Relaxed point defects in W2Se7Ga3 (P-6)

Each is one defect in a periodic cell, named by the atoms that it adds and removes. Nearby atoms may have rearranged, and its site needn't be the most stable one. Unless it was free, the lattice is the bulk crystal's, which may come from another functional.

One interstitial Ga atom (Ga43Se98W28, charge +2, atomic moments summing to 0.9 μB), relaxed in r2SCAN+rVV10:
169
Lattice="0 0 15.1721 16.3986 -5.6806 0 13.1189 11.3613 0" pbc="T T T"
Se 21.295 -0.921 1.625
Se 6.549 1.861 1.625
Se 8.233 4.74 1.626
Se 13.121 -3.787 1.674
Se 16.393 -3.781 1.662
Se 4.928 -0.966 1.655
Se 11.48 -0.958 1.662
Se 8.205 -0.947 1.655
Se 14.762 -0.935 1.665
Se 18.037 -0.95 1.654
Se 3.28 1.893 1.664
Se 9.841 1.893 1.666
Se 13.105 1.898 1.661
Se 16.397 1.894 1.666
Se 19.659 1.895 1.653
Se 22.958 1.895 1.664
Se 11.493 4.748 1.654
Se 14.765 4.725 1.663
Se 18.044 4.742 1.663
Se 21.323 4.717 1.661
Se 24.609 4.737 1.663
Se 27.889 4.725 1.665
Se 9.839 7.578 1.655
Se 13.124 7.577 1.667
Se 16.39 7.573 1.663
Se 19.68 7.569 1.666
Se 22.946 7.568 1.666
Se 14.773 10.426 1.661
Ga 6.562 3.796 3.655
Se 10.941 -3.789 5.259
Se 17.493 -3.79 5.268
Se 7.657 -1.91 5.266
Se 14.213 -1.904 5.26
Se 4.381 0.009 5.27
Se 10.933 -0.002 5.266
Se 17.48 0.002 5.269
Se 14.205 1.892 5.256
Se 20.781 1.877 5.271
Se 10.918 3.785 5.269
Se 17.485 3.775 5.257
Se 24.053 3.781 5.266
Se 14.207 5.686 5.258
Se 20.774 5.671 5.256
Se 27.327 5.682 5.257
Se 10.943 7.58 5.264
Se 17.504 7.574 5.259
Se 14.22 9.471 5.258
Se 20.745 -1.903 5.403
Se 7.674 1.866 5.398
Se 7.664 5.708 5.405
Ga 15.297 -3.796 6.409
Ga 12.031 -1.9 6.407
Ga 2.186 -0.004 6.417
Ga 15.286 0 6.408
Ga 12.028 1.892 6.415
Ga 18.58 1.895 6.415
Ga 15.297 3.786 6.403
Ga 21.864 3.788 6.414
Ga 12.028 5.683 6.414
Ga 18.585 5.67 6.4
Ga 25.145 5.684 6.408
Ga 15.31 7.575 6.402
Ga 21.872 7.555 6.407
Ga 12.036 9.479 6.405
Ga 18.587 9.461 6.418
Ga 18.475 -1.892 6.467
Ga 8.798 -0.1 6.468
Ga 21.832 0.045 6.511
Ga 5.443 1.835 6.508
Ga 25.206 1.986 6.469
Ga 8.803 3.785 6.508
Ga 15.302 -3.796 8.846
Ga 12.029 -1.895 8.844
Ga 15.291 -0.002 8.845
Ga 15.302 3.786 8.839
Ga 18.584 5.676 8.836
Ga 25.143 5.684 8.845
Ga 15.306 7.573 8.836
Ga 21.871 7.563 8.845
Ga 12.029 9.476 8.844
Ga 18.553 -1.894 8.897
Ga 2.182 -0.007 8.854
Ga 8.761 -0.033 8.897
Ga 21.85 0.015 8.929
Ga 5.46 1.871 8.927
Ga 12.031 1.891 8.853
Ga 18.584 1.898 8.853
Ga 25.165 1.923 8.898
Ga 8.767 3.788 8.927
Ga 21.863 3.791 8.851
Ga 12.027 5.677 8.851
Ga 18.583 9.462 8.855
Se 10.942 -3.785 9.991
Se 17.486 -3.804 10.01
Se 7.646 -1.925 10.01
Se 14.213 -1.906 9.989
Se 20.751 -1.903 10.019
Se 4.356 -0.022 10.025
Se 10.952 0 10.012
Se 17.473 0.019 10.004
Se 7.671 1.876 10.02
Se 14.219 1.895 9.993
Se 20.764 1.918 10.026
Se 10.96 3.779 10.026
Se 17.486 3.785 9.986
Se 24.041 3.801 10.012
Se 7.66 5.701 10.016
Se 14.214 5.684 9.984
Se 20.765 5.682 9.989
Se 27.324 5.682 9.994
Se 10.964 7.578 10.008
Se 17.496 7.565 9.984
Se 14.212 9.458 9.99
Se 13.121 -3.787 13.493
Se 16.385 -3.785 13.5
Se 4.921 -0.973 13.483
Se 8.218 -0.951 13.484
Se 11.486 -0.964 13.502
Se 18.028 -0.959 13.482
Se 14.758 -0.938 13.497
Se 21.321 -0.932 13.487
Se 3.278 1.892 13.48
Se 6.548 1.886 13.489
Se 9.843 1.89 13.48
Se 13.108 1.893 13.497
Se 16.394 1.895 13.486
Se 19.658 1.907 13.482
Se 22.961 1.896 13.481
Se 8.214 4.726 13.489
Se 11.504 4.745 13.486
Se 14.77 4.723 13.495
Se 18.045 4.747 13.494
Se 21.327 4.722 13.496
Se 24.612 4.745 13.501
Se 27.889 4.729 13.498
Se 9.837 7.589 13.484
Se 13.128 7.579 13.486
Se 16.387 7.571 13.495
Se 19.682 7.566 13.486
Se 22.951 7.567 13.497
Se 14.767 10.426 13.497
W 6.562 -0.031 15.14
W 19.653 0.013 15.137
W 9.866 5.697 15.141
W 11.475 -2.857 15.17
W 8.196 -2.84 15.163
W 14.752 -2.832 15.169
W 18.038 -2.844 15.16
W 0.003 0.003 15.168
W 3.294 0.001 15.16
W 9.847 0 15.162
W 13.116 0.001 15.168
W 16.399 0.002 15.161
W 4.905 2.843 15.152
W 8.205 2.826 15.153
W 11.471 2.846 15.16
W 14.756 2.833 15.164
W 21.313 2.828 15.159
W 24.595 2.843 15.161
W 18.028 2.851 15.161
W 6.57 5.69 15.153
W 13.134 5.686 15.162
W 16.399 5.679 15.165
W 19.688 5.678 15.164
W 22.961 5.676 15.168
W 26.253 5.685 15.169
W 11.483 8.516 15.162
W 14.758 8.528 15.165
W 18.036 8.506 15.162
